Relaxed point defects in K2TaVN4 (Pbca)

Each is one defect in a periodic cell, named by the atoms that it adds and removes. Nearby atoms may have rearranged, and its site needn't be the most stable one. Unless it was free, the lattice is the bulk crystal's, which may come from another functional.

Ta in place of one N atom (K32N63Ta17V16, charge +5, atomic moments summing to 0.8 μB), loosely relaxed in r2SCAN:
128
Lattice="11.5772 0 0 0 11.6415 0 0 0 16.114" pbc="T T T"
N 2.095 2.451 0.123
N 7.961 2.76 0.59
Ta 9.884 2.701 0.685
N 6.535 8.482 0.748
N 0.709 8.705 0.705
Ta 3.95 2.729 0.796
K 1.566 5.598 1.072
Ta 4.644 8.604 1.149
Ta 10.377 8.657 1.092
K 7.205 5.737 1.311
K 1.523 11.473 1.437
K 7.201 11.608 1.38
N 4.508 1.087 1.577
N 10.515 4.265 1.577
N 10.395 1.232 1.734
N 4.081 6.94 1.913
N 9.862 7.036 1.91
N 4.009 4.044 2.172
N 9.925 10.072 2.292
N 4.318 9.966 2.466
V 10.23 5.582 2.853
V 4.317 0.027 3.039
V 10.084 0.035 3.078
K 1.037 2.771 3.068
K 6.73 2.815 3.143
V 4.263 5.593 3.089
K 1.91 8.326 3.207
K 7.691 8.411 3.252
N 0.13 5.875 3.811
N 2.775 0.39 3.893
N 8.579 0.43 3.939
N 8.802 5.358 3.903
N 5.873 5.65 3.898
N 11.467 0.088 4.2
N 5.662 0.368 4.169
N 2.997 5.716 4.344
K 10.7 8.635 4.75
K 4.743 8.57 4.876
K 3.793 2.839 4.957
K 9.78 2.882 4.98
V 7.336 5.532 4.952
V 1.482 11.546 5.041
V 7.199 11.628 5.022
V 1.36 5.613 5.102
N 7.175 9.907 5.496
N 1.695 9.841 5.56
N 1.055 3.989 5.801
N 7.313 4.03 5.891
N 7.394 6.926 6.104
N 1.191 6.882 6.371
N 1.563 0.994 6.476
N 7.378 0.96 6.517
K 10.084 0.089 6.721
K 4.512 5.777 6.787
K 4.355 11.606 6.758
K 10.114 5.847 6.897
Ta 7.653 8.668 6.879
Ta 1.805 8.591 7.02
Ta 1.028 2.684 7.214
Ta 6.928 2.687 7.191
N 9.543 8.875 7.245
N 5.025 2.677 7.456
N 3.661 8.443 7.532
N 10.828 2.478 7.989
N 6.599 8.9 8.509
N 0.77 9.122 8.584
N 2.21 3.138 8.669
N 7.903 2.974 8.872
Ta 10.463 9.193 8.886
Ta 4.76 8.882 9.048
Ta 4.079 3.085 9.066
K 7.249 5.879 9.122
K 1.723 0.01 9.152
K 1.478 5.847 9.184
K 7.197 11.64 9.202
Ta 9.71 3.042 9.43
N 4.593 4.834 9.696
N 10.11 4.892 9.707
N 9.882 10.946 9.664
N 4.279 10.628 9.807
N 10.008 7.84 10.151
N 4.442 1.788 10.49
N 4.573 7.636 10.51
V 10.069 6.253 10.894
V 4.5 0.143 11.121
V 10.307 0.122 11.135
K 1.134 2.955 11.098
V 4.437 5.96 11.079
K 1.84 8.68 11.159
K 7.583 8.799 11.183
N 9.908 2.077 11.31
K 6.737 3.135 11.303
N 0.387 11.497 11.637
N 2.837 5.757 11.929
N 0 6.168 11.929
N 8.583 6.157 11.925
N 6.129 11.429 11.94
N 5.722 5.555 12.28
N 3.193 0.018 12.418
N 9.191 11.415 12.689
K 3.932 3.17 12.936
V 1.417 5.818 12.967
K 10.564 8.742 12.999
K 4.676 8.994 12.976
V 1.555 11.614 13.012
K 10.075 4.366 13.086
V 7.222 6.051 13.112
Ta 9.473 1.619 13.193
V 7.311 11.588 13.216
N 7.61 1.829 13.629
N 1.235 4.097 13.72
N 6.958 7.659 13.833
N 1.502 7.1 14.223
N 1.276 10.346 14.193
N 7.644 4.841 14.433
Ta 0.979 2.527 14.711
N 6.961 10.68 14.664
N 10.569 2.253 14.839
K 4.387 6.014 14.89
Ta 7.029 3.148 15.078
K 4.312 11.582 15.069
Ta 1.776 8.733 15.223
Ta 7.468 8.866 15.238
N 5.146 3.175 15.417
K 10.17 6.045 15.413
N 9.369 8.75 15.542
K 10.488 11.195 15.531
N 3.637 8.891 15.623

Ta in place of one K atom (K31N64Ta17V16, charge +4), loosely relaxed in r2SCAN:
128
Lattice="11.5772 0 0 0 11.6415 0 0 0 16.114" pbc="T T T"
N 0.819 8.347 0.578
N 6.598 8.6 0.557
N 7.855 3.027 0.733
Ta 4.719 8.555 0.931
Ta 9.721 2.756 0.99
K 7.203 0 1.124
Ta 10.559 8.531 1.051
K 1.571 11.451 1.054
K 1.637 5.856 1.199
K 7.216 5.864 1.167
Ta 3.854 2.803 1.257
N 9.963 0.896 1.386
N 1.766 2.837 1.362
N 4.286 6.777 1.584
N 9.89 6.757 1.668
N 4.444 1.076 1.79
N 4.356 9.848 2.325
N 10.543 9.917 2.449
N 10.63 3.749 2.54
N 4.456 4.026 2.575
V 10.276 11.628 2.881
V 10.272 5.674 3.017
V 4.47 5.76 3.031
Ta 0.673 2.802 3.104
K 7.707 8.575 3.102
V 4.433 11.46 3.08
K 6.746 2.654 3.209
K 1.909 8.676 3.161
N 0.248 0.959 3.668
N 0.222 6.301 3.687
N 6.026 6.144 3.839
N 8.878 0.094 3.951
N 5.904 0.015 4.074
N 2.99 0.005 4.169
N 8.957 5.719 4.198
N 3.065 6.052 4.169
N 1.244 3.723 4.784
V 1.469 5.731 4.822
K 9.436 2.775 4.948
K 4.922 8.608 4.862
K 10.332 8.581 4.934
K 4.019 2.736 4.987
V 7.287 5.667 5.031
V 7.42 11.458 5.04
V 1.44 11.621 4.984
N 1.101 9.956 5.57
N 7.002 4.021 5.654
N 7.444 9.807 5.693
N 1.287 6.715 6.298
N 1.553 0.997 6.433
N 7.512 1.011 6.363
N 7.184 6.804 6.398
Ta 1.063 2.836 6.668
K 4.385 11.527 6.802
K 10.131 5.84 6.904
K 4.352 5.868 6.898
Ta 1.682 8.579 6.899
Ta 6.902 2.704 7.09
K 10.186 11.59 7.061
Ta 7.573 8.537 7.151
N 10.833 2.874 7.263
N 3.555 8.694 7.271
N 5.075 2.459 7.569
N 9.411 8.461 7.669
N 2.191 3.497 8.053
N 7.949 3.133 8.649
N 0.818 8.852 8.579
N 6.415 8.892 8.666
Ta 3.882 3.075 8.947
Ta 9.855 3.128 8.949
Ta 4.505 8.876 8.992
K 1.42 0.047 9.226
Ta 10.553 8.816 9.183
K 7.234 5.84 9.345
K 1.419 5.931 9.284
K 7.215 0.037 9.351
N 4.58 4.698 9.685
N 10.339 4.831 9.672
N 4.06 10.552 9.816
N 10.112 10.539 9.897
N 10.298 1.772 10.225
N 4.031 7.494 10.251
N 3.746 1.78 10.375
N 10.346 7.561 10.63
V 4.248 5.879 11.012
V 4.166 0.177 11.095
V 10.18 0.229 11.109
V 10.171 5.85 11.145
K 1.052 2.947 11.234
K 6.624 3.087 11.21
K 7.774 8.951 11.213
K 1.848 8.905 11.302
N 5.795 0.144 11.889
N 8.572 5.551 11.937
N 2.782 5.403 11.977
N 8.699 0.187 12.128
N 5.676 5.918 12.101
N 0.06 0.154 12.176
N 11.457 5.385 12.325
N 2.965 11.457 12.379
K 4.882 8.889 12.825
K 9.556 3.011 12.935
V 7.212 5.977 13.031
K 10.612 8.926 13.014
V 7.16 0.26 13.057
K 3.787 2.932 13.081
V 1.442 5.709 13.14
V 1.451 0.092 13.297
N 1.504 7.404 13.7
N 7.454 7.622 13.696
N 7.041 1.823 13.941
N 7.113 10.592 14.298
N 1.602 1.565 14.391
N 7.116 4.828 14.43
N 1.15 10.377 14.406
N 1.634 4.608 14.614
K 10.104 0.072 14.786
K 4.307 5.875 14.758
K 10.055 5.851 14.826
K 4.423 0.052 14.925
Ta 1.816 8.717 15.068
Ta 7.662 8.93 15.086
Ta 6.693 3.17 15.255
N 3.708 8.891 15.436
Ta 1.052 3.02 15.474
N 10.699 3.078 15.499
N 9.532 9.011 15.623
N 4.783 3.155 15.724

Ta in place of one K atom (K31N64Ta17V16, charge +3, atomic moments summing to 0.9 μB), loosely relaxed in r2SCAN:
128
Lattice="11.5772 0 0 0 11.6415 0 0 0 16.114" pbc="T T T"
N 0.826 8.345 0.574
N 6.605 8.599 0.557
N 7.849 3.026 0.737
Ta 4.719 8.552 0.923
Ta 9.721 2.753 0.991
Ta 10.561 8.531 1.047
K 1.57 11.451 1.081
K 1.642 5.855 1.209
K 7.214 5.864 1.181
K 7.214 11.629 1.179
Ta 3.857 2.806 1.251
N 9.966 0.9 1.375
N 1.767 2.841 1.356
N 4.285 6.778 1.577
N 9.888 6.762 1.661
N 4.452 1.089 1.783
N 4.343 9.835 2.31
N 10.545 9.904 2.443
N 10.623 3.738 2.544
N 4.464 4.025 2.57
V 10.276 11.624 2.882
V 10.261 5.666 3.009
V 4.471 5.76 3.031
Ta 0.67 2.797 3.107
K 7.718 8.58 3.11
V 4.425 11.452 3.072
K 6.74 2.637 3.216
K 1.908 8.67 3.173
N 0.246 0.965 3.666
N 0.219 6.279 3.684
N 6.023 6.152 3.845
N 8.875 0.076 3.948
N 5.911 11.631 4.066
N 8.943 5.712 4.199
N 3.07 6.051 4.159
N 2.991 11.637 4.162
N 1.247 3.717 4.791
V 1.468 5.721 4.817
K 9.428 2.764 4.944
K 4.921 8.617 4.854
K 10.362 8.57 4.928
K 4.011 2.722 4.977
V 7.283 5.664 5.034
V 7.414 11.45 5.044
V 1.44 11.616 4.995
N 1.109 9.941 5.588
N 6.989 4.016 5.651
N 7.439 9.794 5.705
N 1.279 6.747 6.281
N 7.511 1.026 6.364
N 7.187 6.795 6.414
N 1.549 1.009 6.453
Ta 1.059 2.836 6.673
K 4.386 11.522 6.769
K 10.139 5.841 6.887
K 4.347 5.87 6.882
Ta 1.69 8.584 6.913
K 10.187 11.589 7.039
Ta 6.893 2.705 7.091
Ta 7.579 8.531 7.157
N 10.818 2.88 7.262
N 3.576 8.688 7.276
N 5.061 2.456 7.568
N 9.424 8.459 7.666
N 2.182 3.51 8.067
N 0.822 8.853 8.602
N 7.941 3.139 8.654
N 6.428 8.89 8.684
Ta 3.874 3.077 8.945
Ta 9.847 3.132 8.944
Ta 4.516 8.876 8.993
K 1.42 0.047 9.215
Ta 10.556 8.817 9.184
K 7.219 0.038 9.341
K 7.231 5.842 9.343
K 1.419 5.94 9.279
N 4.582 4.698 9.687
N 10.339 4.835 9.671
N 4.063 10.554 9.82
N 10.111 10.541 9.899
N 10.296 1.775 10.221
N 4.032 7.494 10.255
N 3.738 1.782 10.377
N 10.341 7.563 10.636
V 4.247 5.878 11.013
V 4.167 0.181 11.095
V 10.182 0.233 11.107
V 10.167 5.849 11.144
K 1.049 2.953 11.217
K 6.622 3.091 11.21
K 7.782 8.962 11.216
K 1.855 8.91 11.301
N 5.799 0.156 11.884
N 8.567 5.547 11.934
N 2.778 5.4 11.974
N 8.702 0.19 12.128
N 5.672 5.917 12.108
N 0.063 0.161 12.174
N 11.451 5.381 12.327
N 2.97 11.458 12.383
K 4.887 8.893 12.821
K 9.559 3.013 12.935
V 7.211 5.979 13.033
K 10.614 8.932 13.014
V 7.161 0.267 13.057
K 3.783 2.931 13.08
V 1.438 5.709 13.139
V 1.454 0.095 13.299
N 1.498 7.406 13.693
N 7.458 7.627 13.691
N 7.047 1.831 13.938
N 7.109 10.597 14.295
N 1.604 1.568 14.389
N 7.122 4.834 14.434
N 1.148 10.381 14.406
N 1.635 4.612 14.614
K 10.105 0.075 14.79
K 4.304 5.873 14.762
K 10.053 5.851 14.833
K 4.427 0.054 14.938
Ta 1.817 8.718 15.065
Ta 7.663 8.935 15.086
Ta 6.694 3.173 15.258
N 3.711 8.887 15.42
Ta 1.051 3.023 15.477
N 10.701 3.084 15.495
N 9.532 9.019 15.615
N 4.785 3.162 15.711

V in place of one N atom (K32N63Ta16V17, charge +2, atomic moments summing to 1.7 μB), loosely relaxed in r2SCAN:
128
Lattice="11.5772 0 0 0 11.6415 0 0 0 16.114" pbc="T T T"
N 2.058 2.605 0.617
N 7.866 2.776 0.638
N 6.496 8.535 0.595
Ta 10.718 8.696 0.833
Ta 3.964 2.652 1.002
Ta 9.763 2.717 1.004
Ta 4.621 8.578 1.072
K 7.196 0.003 1.221
K 7.192 5.81 1.187
N 11.024 6.767 1.156
K 1.469 11.635 1.306
N 4.493 0.918 1.635
N 4.129 6.804 1.659
N 10.231 1.014 1.752
K 1.736 5.124 1.816
N 10.29 4.092 2.281
N 4.267 3.979 2.386
N 10.507 9.734 2.422
N 4.383 9.766 2.559
V 10.396 5.781 2.802
V 4.381 5.669 3.033
V 10.167 11.416 3.071
V 4.318 11.484 3.078
K 0.925 2.51 3.239
K 6.706 2.753 3.185
K 1.852 8.461 3.168
K 7.697 8.795 3.161
N 8.888 6.22 3.677
N 5.982 5.936 3.77
N 2.75 0.153 3.91
N 0.154 5.967 3.935
N 8.572 11.521 3.866
N 5.662 0.198 4.213
N 11.423 0.168 4.277
N 3.077 5.941 4.266
K 9.741 2.666 4.812
V 7.444 5.791 4.786
K 3.814 2.694 4.877
K 4.868 8.532 4.948
K 10.584 8.484 4.939
V 1.51 5.65 5.125
V 1.427 11.461 5.091
V 7.216 11.552 5.075
N 7.503 4.161 5.515
N 1.403 3.945 5.617
N 1.469 9.764 5.657
N 7.166 9.983 5.91
N 7.248 6.938 6.141
N 7.48 1.184 6.313
N 1.618 0.945 6.48
N 1.285 6.749 6.519
K 10.109 5.738 6.798
K 4.53 5.834 6.771
Ta 6.946 2.926 6.935
K 4.352 11.631 6.862
K 10.103 11.572 6.871
Ta 1.083 2.7 7.07
Ta 1.806 8.522 7.1
Ta 7.619 8.553 7.115
N 5.047 2.962 7.321
N 10.768 2.688 7.444
N 3.695 8.479 7.457
N 9.51 8.522 7.493
N 2.115 3.102 8.646
N 7.857 3.287 8.586
N 6.564 8.665 8.741
N 0.828 8.936 8.721
Ta 4.017 3.148 8.978
Ta 9.727 3.137 9.014
K 7.243 0.064 9.137
Ta 4.668 8.845 9.085
Ta 10.51 8.897 9.102
K 1.537 0.012 9.278
K 1.425 5.866 9.315
K 7.115 5.888 9.384
N 4.288 10.656 9.603
N 10.292 4.86 9.673
N 9.953 10.637 9.705
N 4.357 4.875 9.756
N 4.443 1.813 10.31
N 9.892 1.846 10.425
N 10.183 7.646 10.552
N 4.158 7.691 10.558
V 4.429 0.151 10.988
V 10.104 0.182 11.05
K 0.898 3.092 11.135
V 10.058 5.945 11.087
V 4.184 6.01 11.149
K 6.815 3.069 11.193
K 7.705 8.967 11.239
K 1.803 8.897 11.373
N 0.159 0.067 11.796
N 8.48 5.63 11.915
N 5.973 11.494 11.87
N 3.044 11.56 12.137
N 2.701 5.69 12.159
N 5.586 5.763 12.227
N 11.355 5.561 12.3
N 8.862 11.466 12.31
K 3.96 3.046 12.829
K 9.636 3.008 12.913
V 1.485 0.269 12.975
K 4.781 8.974 13.022
K 10.498 9.024 12.976
V 7.261 0.13 13.085
V 7.133 5.971 13.07
V 1.262 5.916 13.199
N 1.507 1.956 13.633
N 7.199 1.812 13.708
N 7.286 7.642 13.726
N 1.173 7.564 14.042
N 1.17 10.719 14.305
N 7.202 4.816 14.46
N 6.984 10.637 14.468
K 9.711 5.73 14.71
K 4.32 0.085 14.835
N 1.31 4.983 14.84
K 10.135 0.101 14.888
K 4.263 5.838 14.915
Ta 1.043 3.048 15.148
Ta 6.82 3.062 15.126
Ta 7.541 8.933 15.134
Ta 1.629 9.092 15.174
N 10.735 2.894 15.455
N 4.921 3.036 15.488
N 9.438 9.028 15.587
N 3.467 9.095 15.707
V 0.687 6.577 15.773

V in place of one N atom (K32N63Ta16V17, charge +4, atomic moments summing to 1.8 μB), loosely relaxed in r2SCAN:
128
Lattice="11.5772 0 0 0 11.6415 0 0 0 16.114" pbc="T T T"
N 2.079 2.45 0.114
N 7.962 2.815 0.619
Ta 9.884 2.692 0.671
N 0.716 8.678 0.712
Ta 3.936 2.715 0.772
N 6.551 8.52 0.767
K 1.567 5.587 1.048
Ta 10.379 8.634 1.066
Ta 4.661 8.614 1.168
K 7.207 5.749 1.308
K 7.186 11.637 1.347
K 1.491 11.466 1.409
N 4.484 1.076 1.572
N 10.557 4.238 1.582
N 10.359 1.191 1.707
N 4.124 6.945 1.949
N 9.865 7.005 1.875
N 3.991 4.044 2.141
N 9.919 10.029 2.29
N 4.321 9.967 2.492
V 10.231 5.561 2.833
V 4.299 0.033 3.045
V 10.06 0.003 3.054
K 1.039 2.759 3.051
K 6.725 2.823 3.136
V 4.257 5.567 3.097
K 1.91 8.306 3.203
K 7.709 8.446 3.269
N 0.113 5.878 3.822
N 2.748 0.388 3.888
N 8.548 0.394 3.915
N 8.784 5.327 3.864
N 5.855 5.57 3.932
N 11.442 0.09 4.185
N 5.635 0.408 4.181
N 2.98 5.693 4.344
K 10.694 8.593 4.754
K 4.739 8.55 4.877
V 7.174 0.003 5.023
K 3.78 2.834 4.963
K 9.776 2.859 4.959
V 7.351 5.524 4.951
V 1.451 11.538 5.032
V 1.343 5.607 5.111
N 1.665 9.828 5.54
N 7.12 9.933 5.53
N 1.028 3.985 5.809
N 7.387 4.075 5.969
N 7.42 6.962 6.045
N 1.191 6.879 6.387
N 1.534 0.975 6.478
N 7.402 0.992 6.502
K 10.083 0.094 6.723
K 4.513 5.787 6.787
K 4.337 11.612 6.766
Ta 7.649 8.68 6.882
K 10.096 5.812 6.959
Ta 1.798 8.603 7.019
Ta 1.015 2.672 7.221
Ta 6.943 2.7 7.218
N 9.535 8.92 7.243
N 5.034 2.694 7.451
N 3.658 8.484 7.527
N 10.828 2.48 8.007
N 6.608 8.85 8.528
N 0.77 9.158 8.579
N 2.212 3.125 8.665
N 7.888 2.936 8.919
Ta 10.461 9.213 8.89
Ta 4.083 3.1 9.063
Ta 4.764 8.891 9.055
K 1.726 0.018 9.22
K 1.46 5.827 9.203
K 7.249 5.87 9.187
K 7.211 11.633 9.21
Ta 9.704 2.996 9.473
N 4.568 4.868 9.664
N 9.88 10.935 9.715
N 10.091 4.843 9.805
N 4.348 10.651 9.806
N 10.035 7.812 10.112
N 4.436 1.82 10.5
N 4.523 7.655 10.518
V 10.071 6.261 10.93
V 4.528 0.172 11.136
K 1.134 2.871 11.106
V 4.421 5.969 11.069
V 10.251 0.138 11.205
K 1.817 8.667 11.168
K 7.624 8.863 11.207
N 9.924 2.005 11.3
K 6.759 3.068 11.376
N 0.366 11.522 11.697
N 2.827 5.744 11.923
N 8.585 6.224 11.955
N 11.562 6.196 11.977
N 6.144 11.527 11.978
N 5.729 5.562 12.241
N 3.194 0.009 12.397
N 9.159 11.376 12.669
K 3.913 3.178 12.939
K 10.014 4.247 12.979
V 1.415 5.801 12.981
K 10.574 8.773 12.991
K 4.676 9.029 12.967
V 1.556 11.595 13.026
V 7.207 6.071 13.114
V 7.386 0.013 13.231
V 9.502 1.626 13.217
N 7.679 1.811 13.694
N 1.219 4.08 13.697
N 6.903 7.665 13.849
N 1.281 10.299 14.194
N 1.544 7.054 14.263
N 7.612 4.849 14.418
Ta 0.949 2.516 14.703
N 7.012 10.685 14.653
N 10.555 2.284 14.844
K 4.406 6.013 14.888
K 4.351 11.584 15.028
Ta 7.048 3.137 15.077
Ta 1.791 8.711 15.235
Ta 7.471 8.87 15.235
K 10.186 5.998 15.33
N 5.153 3.125 15.399
K 10.397 11.211 15.4
N 9.376 8.718 15.514
N 3.654 8.891 15.643

V in place of one N atom (K32N63Ta16V17, charge +3, atomic moments summing to 0.9 μB), loosely relaxed in r2SCAN:
128
Lattice="11.5772 0 0 0 11.6415 0 0 0 16.114" pbc="T T T"
N 2.07 2.448 0.129
N 7.962 2.811 0.613
Ta 9.88 2.676 0.662
N 0.72 8.737 0.72
Ta 3.928 2.717 0.78
N 6.548 8.503 0.761
K 1.569 5.573 1.015
Ta 10.384 8.654 1.067
Ta 4.658 8.604 1.151
K 7.23 5.741 1.292
K 1.483 11.476 1.406
K 7.194 11.631 1.351
N 4.493 1.08 1.58
N 10.555 4.229 1.573
N 10.348 1.176 1.712
N 4.112 6.936 1.934
N 9.911 7.006 1.867
N 3.969 4.04 2.159
N 9.877 10.022 2.309
N 4.3 9.962 2.467
V 10.253 5.555 2.822
V 4.293 0.021 3.039
K 1.038 2.758 3.039
K 6.729 2.796 3.132
V 4.263 5.571 3.095
V 10.047 11.64 3.064
K 1.909 8.295 3.198
K 7.704 8.39 3.262
N 0.143 5.847 3.809
N 2.746 0.382 3.888
N 8.549 0.416 3.945
N 8.804 5.348 3.859
N 5.876 5.572 3.904
N 11.441 0.073 4.186
N 5.632 0.359 4.183
N 3.009 5.717 4.364
K 10.693 8.585 4.759
V 7.362 5.508 4.939
K 4.723 8.6 4.88
K 3.78 2.834 4.952
K 9.807 2.867 4.954
V 1.45 11.527 5.034
V 7.174 11.62 5.035
V 1.363 5.605 5.115
N 1.672 9.818 5.541
N 7.152 9.9 5.515
N 1.071 3.977 5.807
N 7.398 4.023 5.906
N 7.418 6.922 6.068
N 1.183 6.872 6.39
N 1.531 0.963 6.481
N 7.348 0.951 6.534
K 10.071 0.091 6.742
K 4.541 5.798 6.789
K 4.333 11.637 6.803
Ta 7.655 8.652 6.888
K 10.103 5.81 6.969
Ta 1.801 8.595 7.028
Ta 1.024 2.666 7.223
Ta 6.934 2.694 7.201
N 9.536 8.879 7.252
N 5.025 2.742 7.439
N 3.661 8.472 7.532
N 10.826 2.5 7.978
N 6.611 8.838 8.53
N 0.782 9.155 8.583
N 2.205 3.104 8.686
N 7.881 2.959 8.891
Ta 10.464 9.211 8.901
Ta 4.082 3.111 9.068
Ta 4.766 8.892 9.062
K 1.72 0.016 9.239
K 1.461 5.819 9.226
K 7.24 5.882 9.23
K 7.235 11.637 9.243
Ta 9.7 3.011 9.455
N 4.542 4.884 9.675
N 9.894 10.925 9.686
N 10.089 4.861 9.786
N 4.348 10.652 9.792
N 10.058 7.825 10.153
N 4.471 1.829 10.483
N 4.513 7.668 10.534
V 10.068 6.258 10.939
V 4.544 0.177 11.132
K 1.102 2.865 11.121
V 4.41 5.982 11.085
V 10.256 0.148 11.208
K 1.811 8.674 11.184
K 7.662 8.918 11.221
N 9.896 2.036 11.26
K 6.772 3.082 11.363
N 0.387 11.568 11.707
N 2.822 5.764 11.95
N 8.574 6.211 11.95
N 11.548 6.175 11.999
N 6.129 11.517 11.976
N 5.72 5.57 12.249
N 3.201 0.036 12.395
N 9.135 11.364 12.617
K 3.918 3.163 12.934
K 9.978 4.218 12.996
V 1.401 5.795 13.002
K 10.567 8.791 12.975
K 4.682 9.063 12.962
V 1.567 11.609 13.03
V 7.201 6.093 13.117
V 7.389 0.023 13.247
V 9.451 1.61 13.159
N 7.634 1.85 13.692
N 1.218 4.074 13.703
N 6.911 7.703 13.819
N 1.292 10.269 14.162
N 1.509 7.032 14.304
N 7.593 4.885 14.437
Ta 0.939 2.51 14.711
N 7.043 10.706 14.708
N 10.557 2.276 14.852
K 4.405 6.013 14.871
K 4.374 11.59 15.023
Ta 7.038 3.155 15.073
Ta 1.788 8.71 15.234
Ta 7.478 8.884 15.233
K 10.193 6.003 15.32
K 10.389 11.212 15.337
N 5.137 3.144 15.412
N 9.386 8.715 15.516
N 3.659 8.874 15.622

V in place of one N atom (K32N63Ta16V17, charge +1, atomic moments summing to 2.6 μB), loosely relaxed in r2SCAN:
128
Lattice="11.5772 0 0 0 11.6415 0 0 0 16.114" pbc="T T T"
N 2.059 2.599 0.617
N 7.855 2.762 0.639
N 6.495 8.534 0.6
Ta 10.746 8.688 0.819
Ta 3.966 2.649 0.994
Ta 9.758 2.712 1.005
Ta 4.614 8.582 1.072
K 7.196 0 1.23
K 7.198 5.813 1.204
N 11 6.752 1.162
K 1.473 11.626 1.312
N 4.493 0.912 1.626
N 4.116 6.815 1.654
N 10.233 1.004 1.75
K 1.733 5.13 1.815
N 10.268 4.069 2.289
N 4.277 3.973 2.371
N 10.533 9.731 2.417
N 4.378 9.769 2.565
V 10.377 5.775 2.791
V 4.376 5.666 3.03
V 10.179 11.405 3.067
V 4.319 11.488 3.077
K 0.917 2.516 3.229
K 6.709 2.764 3.188
K 1.853 8.419 3.168
K 7.714 8.79 3.154
N 8.875 6.236 3.692
N 5.975 5.945 3.783
N 2.756 0.172 3.914
N 0.171 5.975 3.925
N 8.578 11.504 3.864
N 5.669 0.206 4.205
N 11.428 0.17 4.279
N 3.076 5.913 4.25
K 9.748 2.676 4.811
V 7.438 5.798 4.789
K 3.803 2.717 4.872
K 4.869 8.52 4.943
K 10.597 8.471 4.933
V 1.486 5.646 5.119
V 1.432 11.462 5.09
V 7.221 11.55 5.069
N 7.498 4.159 5.522
N 1.377 3.922 5.611
N 1.482 9.763 5.648
N 7.157 9.984 5.911
N 7.239 6.942 6.161
N 7.487 1.183 6.307
N 1.618 0.932 6.491
N 1.274 6.762 6.518
K 10.105 5.735 6.781
K 4.52 5.83 6.75
Ta 6.947 2.924 6.932
K 4.353 11.632 6.854
K 10.104 11.569 6.862
Ta 1.078 2.695 7.066
Ta 1.806 8.522 7.097
Ta 7.617 8.556 7.117
N 5.045 2.956 7.318
N 10.761 2.675 7.453
N 3.7 8.473 7.459
N 9.513 8.526 7.489
N 2.118 3.102 8.645
N 7.853 3.29 8.588
N 6.568 8.674 8.749
N 0.828 8.946 8.72
Ta 4.017 3.148 8.976
Ta 9.724 3.136 9.017
K 7.24 0.064 9.135
Ta 4.67 8.845 9.086
Ta 10.51 8.9 9.1
K 1.541 0.015 9.278
K 1.427 5.865 9.299
K 7.111 5.89 9.379
N 4.287 10.657 9.604
N 10.297 4.857 9.676
N 9.948 10.64 9.702
N 4.358 4.876 9.755
N 4.449 1.815 10.31
N 9.88 1.847 10.435
N 10.181 7.649 10.548
N 4.162 7.694 10.563
V 4.431 0.152 10.99
V 10.103 0.18 11.052
K 0.894 3.106 11.134
V 10.058 5.946 11.09
K 6.815 3.073 11.194
V 4.185 6.01 11.151
K 7.709 8.967 11.242
K 1.805 8.901 11.375
N 0.16 0.066 11.79
N 8.478 5.631 11.917
N 5.975 11.491 11.876
N 3.05 11.567 12.138
N 2.705 5.69 12.158
N 5.587 5.757 12.231
N 11.349 5.569 12.301
N 8.866 11.457 12.316
K 3.946 3.055 12.827
K 9.64 3.016 12.919
V 1.484 0.279 12.975
K 4.781 8.974 13.027
K 10.501 9.014 12.983
V 7.265 0.129 13.09
V 7.134 5.971 13.075
V 1.262 5.927 13.204
N 1.499 1.967 13.63
N 7.207 1.815 13.704
N 7.279 7.644 13.727
N 1.176 7.579 14.03
N 1.173 10.735 14.305
N 7.207 4.818 14.467
N 6.993 10.642 14.478
K 9.717 5.724 14.742
K 4.321 0.087 14.83
N 1.33 4.981 14.841
K 10.142 0.093 14.902
K 4.259 5.836 14.922
Ta 6.82 3.059 15.126
Ta 7.541 8.93 15.143
Ta 1.041 3.059 15.151
Ta 1.63 9.104 15.176
N 10.729 2.899 15.455
N 4.919 3.029 15.474
N 9.434 9.014 15.594
N 3.473 9.111 15.701
V 0.704 6.601 15.773
